Relaxed structures: C2/c BiO2(111) on F-43m BeS(110)

2 cells of BiO2(111) on 6 of BeS(110), with [1-10] along [1-10]; the film is strained by +3.6% and −4.5% in the plane and +0.0% along its normal. The learned potential PET-MAD placed the film on the substrate, for up to three pairs of terminations. DFT then relaxed up to 6 Å on each side of the interface, with the rest of the substrate held and the rest of the film rigid, and the same atoms of each slab alone.

The interface (66 Be, 48 Bi, 96 O and 66 S atoms), relaxed in r2SCAN+rVV10:
276
Lattice="6.8798 0 0 0 14.5942 0 0 0 51.2" pbc="T T F"
S 1.717 3.59 6.731
S 5.157 3.59 6.731
S 1.717 8.455 6.731
S 5.157 8.455 6.731
S 1.717 13.319 6.731
S 5.157 13.319 6.731
Be 3.438 4.526 7.222
Be 6.877 4.526 7.222
Be 3.438 9.39 7.222
Be 6.877 9.39 7.222
Be 3.438 14.255 7.222
Be 6.877 14.255 7.222
S 0.002 1.22 8.539
S 3.441 1.22 8.539
Be 1.722 2.434 8.481
Be 5.162 2.434 8.481
S 0.002 6.085 8.539
S 3.441 6.085 8.539
Be 1.722 7.299 8.481
Be 5.162 7.299 8.481
S 0.002 10.949 8.539
S 3.441 10.949 8.539
Be 1.722 12.164 8.481
Be 5.162 12.164 8.481
S 1.72 3.641 10.237
S 5.16 3.641 10.237
S 1.72 8.506 10.237
S 5.16 8.506 10.237
S 1.72 13.371 10.237
S 5.16 13.371 10.237
Be 0.001 4.861 10.268
Be 3.441 4.861 10.268
Be 0.001 9.726 10.268
Be 3.441 9.726 10.268
Be 0.001 14.591 10.268
Be 3.441 14.591 10.268
S 0 1.216 11.961
S 3.44 1.216 11.961
Be 1.72 2.432 11.961
Be 5.16 2.432 11.961
S 0 6.081 11.961
S 3.44 6.081 11.961
Be 1.72 7.297 11.961
Be 5.16 7.297 11.961
S 0 10.946 11.961
S 3.44 10.946 11.961
Be 1.72 12.162 11.961
Be 5.16 12.162 11.961
Be 0 0 13.681
Be 3.44 0 13.681
S 1.72 3.649 13.681
S 5.16 3.649 13.681
Be 0 4.865 13.681
Be 3.44 4.865 13.681
S 1.72 8.513 13.681
S 5.16 8.513 13.681
Be 0 9.729 13.681
Be 3.44 9.729 13.681
S 1.72 13.378 13.681
S 5.16 13.378 13.681
S 0 1.216 15.401
S 3.44 1.216 15.401
Be 1.72 2.432 15.401
Be 5.16 2.432 15.401
S 0 6.081 15.401
S 3.44 6.081 15.401
Be 1.72 7.297 15.401
Be 5.16 7.297 15.401
S 0 10.946 15.401
S 3.44 10.946 15.401
Be 1.72 12.162 15.401
Be 5.16 12.162 15.401
Be 0 0 17.12
Be 3.44 0 17.12
S 1.72 3.649 17.12
S 5.16 3.649 17.12
Be 0 4.865 17.12
Be 3.44 4.865 17.12
S 1.72 8.513 17.12
S 5.16 8.513 17.12
Be 0 9.729 17.12
Be 3.44 9.729 17.12
S 1.72 13.378 17.12
S 5.16 13.378 17.12
S 0 1.216 18.84
S 3.44 1.216 18.84
Be 1.72 2.432 18.84
Be 5.16 2.432 18.84
S 0 6.081 18.84
S 3.44 6.081 18.84
Be 1.72 7.297 18.84
Be 5.16 7.297 18.84
S 0 10.946 18.84
S 3.44 10.946 18.84
Be 1.72 12.162 18.84
Be 5.16 12.162 18.84
S 1.721 8.503 20.548
S 5.158 8.503 20.526
Be 0.004 9.684 20.481
S 1.729 13.384 20.541
S 5.17 13.396 20.54
Be 0.019 0.007 20.575
Be 3.437 0.025 20.608
S 1.728 3.629 20.576
S 5.153 3.651 20.577
Be 0.015 4.869 20.601
Be 3.419 4.871 20.567
Be 3.444 9.718 20.56
Be 5.192 12.078 22.134
Be 5.096 2.302 22.203
S 0.036 10.917 22.166
Be 1.746 12.113 22.196
S 0.012 1.233 22.304
Be 1.775 2.413 22.327
S 3.408 6.131 22.258
S 6.862 6.08 22.337
Be 1.703 7.323 22.305
Be 5.153 7.293 22.256
S 3.466 10.944 22.281
S 3.454 1.097 22.403
Be 0.051 9.424 23.524
S 5.005 3.69 23.772
S 5.201 8.527 23.907
S 5.425 13.231 23.881
S 1.633 13.252 23.932
S 1.679 3.646 24
Be 3.298 4.993 24.014
S 1.767 8.53 24.045
Be 0.167 0.196 24.115
Be 6.787 4.826 24.132
Be 3.569 9.844 24.138
Be 3.495 13.74 24.418
O 5.923 12.18 25.038
O 4.804 2.987 25.246
O 3.497 5.665 25.411
O 0.173 0.726 25.573
O 6.532 5.29 25.594
O 3.583 10.534 25.553
O 3.574 13.583 25.954
O 2.53 1.065 26.724
Bi 4.824 4.668 26.704
Bi 1.357 13.83 26.693
Bi 4.75 0.887 26.829
Bi 1.296 2.788 26.788
Bi 1.551 6.408 26.848
Bi 4.92 8.263 26.844
Bi 4.646 11.889 26.777
Bi 1.427 9.849 26.852
O 2.707 8.157 27.025
O 0.211 8.01 27.122
O 5.639 13.55 27.643
O 5.936 3.22 27.744
O 6.002 10.588 27.653
O 2.986 4.058 27.889
O 5.006 6.31 27.867
O 2.937 11.48 27.96
O 4.407 1.341 28.885
O 1.08 1.875 28.863
O 4.493 8.774 28.936
O 1.317 9.576 29.019
O 2.201 6.551 29.143
O 2.338 13.86 29.07
O 0.613 4.583 29.788
Bi 6.127 2.878 29.925
Bi 6.124 10.258 29.911
O 0.574 12.017 29.88
Bi 2.706 4.687 30.038
Bi 2.72 8.382 30.032
Bi 2.665 11.985 30.044
O 4.788 12.12 29.983
Bi 2.676 1.055 30.051
O 4.807 4.775 30.107
Bi 6.088 6.539 30.13
Bi 6.102 13.853 30.124
O 3.202 2.86 30.926
O 3.202 10.157 30.926
O 4.225 0.117 31.145
O 4.225 7.414 31.145
O 1.003 0.756 31.353
O 1.003 8.053 31.353
O 2.504 5.38 32.041
O 2.504 12.678 32.041
O 6.169 6.006 32.251
O 6.169 13.303 32.251
O 0.308 3.261 32.476
O 0.308 10.558 32.476
O 5.581 1.327 33.308
Bi 4.248 6.92 33.261
O 5.581 8.624 33.308
Bi 4.248 14.217 33.261
Bi 0.818 1.413 33.357
O 2.935 1.495 33.409
Bi 0.818 5.062 33.355
Bi 0.818 8.71 33.357
O 2.935 8.792 33.409
Bi 0.818 12.359 33.355
Bi 4.269 3.199 33.45
Bi 4.269 10.496 33.45
O 1.323 6.862 34.241
O 1.323 14.159 34.241
O 2.346 4.119 34.46
O 2.346 11.416 34.46
O 6.005 4.758 34.668
O 6.005 12.055 34.668
O 0.625 2.086 35.356
O 0.625 9.383 35.356
O 4.29 2.711 35.565
O 4.29 10.008 35.565
O 5.309 7.263 35.791
O 5.309 14.56 35.791
Bi 2.369 3.625 36.576
O 3.702 5.329 36.623
Bi 2.369 10.922 36.576
O 3.702 12.626 36.623
Bi 5.819 1.767 36.67
Bi 5.819 5.415 36.672
O 1.056 5.497 36.724
Bi 5.819 9.065 36.67
Bi 5.819 12.712 36.672
O 1.056 12.794 36.724
Bi 2.39 7.201 36.765
Bi 2.39 14.498 36.765
O 6.325 3.567 37.556
O 6.325 10.864 37.556
O 0.468 0.824 37.775
O 0.468 8.121 37.775
O 4.126 1.463 37.983
O 4.126 8.76 37.983
O 5.627 6.088 38.67
O 5.627 13.385 38.67
O 2.412 6.713 38.88
O 2.412 14.01 38.88
O 3.431 3.968 39.105
O 3.431 11.265 39.105
Bi 0.502 0.316 39.889
Bi 0.502 7.613 39.889
O 1.808 2.045 39.955
Bi 3.923 2.126 39.995
Bi 0.482 3.904 40.045
Bi 3.955 5.761 39.95
O 1.808 9.342 39.955
Bi 3.923 9.423 39.995
Bi 0.482 11.201 40.045
Bi 3.955 13.058 39.95
O 6.038 2.177 40.078
O 6.038 9.474 40.078
O 4.371 0.247 40.913
O 4.371 7.544 40.913
O 5.449 4.865 41.134
O 5.449 12.163 41.134
O 2.26 5.316 41.198
O 2.26 12.613 41.198
O 3.776 2.573 42.073
O 3.776 9.87 42.073
O 0.531 3.551 42.167
O 0.531 10.848 42.167
O 1.521 0.508 42.317
O 1.521 7.805 42.317
Bi 1.923 5.876 43.15
Bi 1.923 13.173 43.15
Bi 4.906 0.821 43.246
Bi 5.48 4.289 43.246
Bi 4.906 8.118 43.246
Bi 5.48 11.586 43.246
Bi 1.704 2.307 43.454
O 3.978 6.155 43.456
Bi 1.704 9.604 43.454
O 3.978 13.452 43.456
O 6.81 5.953 43.687
O 6.81 13.25 43.687
O 2.398 4.144 44.198
O 2.398 11.441 44.198
O 6.739 2.173 44.324
O 6.739 9.471 44.324
O 3.223 1.341 44.467
O 3.223 8.639 44.467

The strained slab of C2/c BiO2(111) alone (48 Bi and 96 O atoms), relaxed in r2SCAN+rVV10:
144
Lattice="6.8798 0 0 0 14.5942 0 0 0 32" pbc="T T F"
O 3.259 5.298 6.514
O 6.696 4.668 6.614
O 6.666 12.031 6.71
O 4.195 2.563 6.839
O 4.212 10.041 6.834
O 3.92 13.431 6.804
O 6.563 0.807 7.309
O 6.702 8.184 7.327
Bi 4.882 4.448 7.485
O 2.348 0.76 7.588
O 2.665 7.951 7.551
Bi 4.439 0.689 7.721
Bi 4.848 11.803 7.746
Bi 1.119 2.573 7.788
Bi 1.687 5.98 7.762
Bi 1.186 9.811 7.795
Bi 0.84 13.59 7.847
Bi 4.714 8.261 7.878
O 5.006 6.286 8.6
O 6.072 3.365 8.877
O 6.121 10.488 8.86
O 5.671 13.469 8.85
O 2.737 4.212 8.964
O 3.051 11.451 8.975
O 4.333 1.3 9.719
O 4.402 8.729 9.85
O 1.122 1.917 9.897
O 1.227 9.235 9.885
O 2.22 6.547 10.15
O 2.263 13.838 10.134
Bi 6.112 2.882 10.935
O 0.641 11.903 10.905
O 0.562 4.594 11.011
Bi 2.674 4.668 11.039
Bi 6.192 10.201 10.997
Bi 2.751 11.981 11.023
Bi 2.676 1.031 11.057
O 4.781 4.766 11.073
Bi 6.11 6.46 11.132
Bi 2.694 8.33 11.081
O 4.859 12.056 11.14
Bi 6.147 13.82 11.17
O 3.207 2.825 11.931
O 3.207 10.122 11.931
O 4.23 0.081 12.15
O 4.23 7.378 12.15
O 1.009 0.72 12.358
O 1.009 8.018 12.358
O 2.509 5.345 13.046
O 2.509 12.642 13.046
O 6.174 5.97 13.255
O 6.174 13.267 13.255
O 0.313 3.225 13.481
O 0.313 10.523 13.481
O 5.586 1.291 14.313
Bi 4.253 6.885 14.266
O 5.586 8.588 14.313
Bi 4.253 14.182 14.266
Bi 0.824 1.377 14.362
O 2.94 1.459 14.414
Bi 0.823 5.027 14.36
Bi 0.824 8.674 14.362
O 2.94 8.757 14.414
Bi 0.823 12.324 14.36
Bi 4.274 3.163 14.455
Bi 4.274 10.46 14.455
O 1.329 6.827 15.246
O 1.329 14.124 15.246
O 2.352 4.083 15.465
O 2.352 11.38 15.465
O 6.01 4.723 15.673
O 6.01 12.02 15.673
O 0.631 2.05 16.36
O 0.631 9.347 16.36
O 4.295 2.675 16.57
O 4.295 9.972 16.57
O 5.315 7.228 16.795
O 5.315 14.525 16.795
Bi 2.374 3.59 17.581
O 3.707 5.293 17.628
Bi 2.374 10.887 17.581
O 3.707 12.59 17.628
Bi 5.824 1.732 17.675
Bi 5.825 5.379 17.677
O 1.061 5.462 17.728
Bi 5.824 9.029 17.675
Bi 5.825 12.676 17.677
O 1.061 12.759 17.728
Bi 2.396 7.166 17.77
Bi 2.396 14.463 17.77
O 6.33 3.532 18.561
O 6.33 10.829 18.561
O 0.473 0.788 18.78
O 0.473 8.085 18.78
O 4.131 1.428 18.987
O 4.131 8.725 18.987
O 5.632 6.052 19.675
O 5.632 13.349 19.675
O 2.417 6.677 19.885
O 2.417 13.974 19.885
O 3.436 3.933 20.11
O 3.436 11.23 20.11
Bi 0.507 0.28 20.894
Bi 0.507 7.577 20.894
O 1.813 2.009 20.96
Bi 3.928 2.09 21
Bi 0.487 3.869 21.05
Bi 3.96 5.726 20.955
O 1.813 9.306 20.96
Bi 3.928 9.387 21
Bi 0.487 11.166 21.05
Bi 3.96 13.023 20.955
O 6.043 2.142 21.083
O 6.043 9.439 21.083
O 4.376 0.212 21.918
O 4.376 7.509 21.918
O 5.454 4.83 22.139
O 5.454 12.127 22.139
O 2.265 5.28 22.203
O 2.265 12.578 22.203
O 3.781 2.538 23.078
O 3.781 9.835 23.078
O 0.537 3.516 23.172
O 0.537 10.813 23.172
O 1.526 0.473 23.322
O 1.526 7.77 23.322
Bi 1.929 5.841 24.154
Bi 1.929 13.138 24.154
Bi 4.911 0.785 24.251
Bi 5.485 4.254 24.251
Bi 4.911 8.082 24.251
Bi 5.485 11.551 24.251
Bi 1.709 2.272 24.459
O 3.983 6.12 24.461
Bi 1.709 9.569 24.459
O 3.983 13.417 24.461
O 6.815 5.917 24.692
O 6.815 13.214 24.692
O 2.403 4.109 25.203
O 2.403 11.406 25.203
O 6.744 2.138 25.329
O 6.744 9.435 25.329
O 3.228 1.306 25.472
O 3.228 8.603 25.472
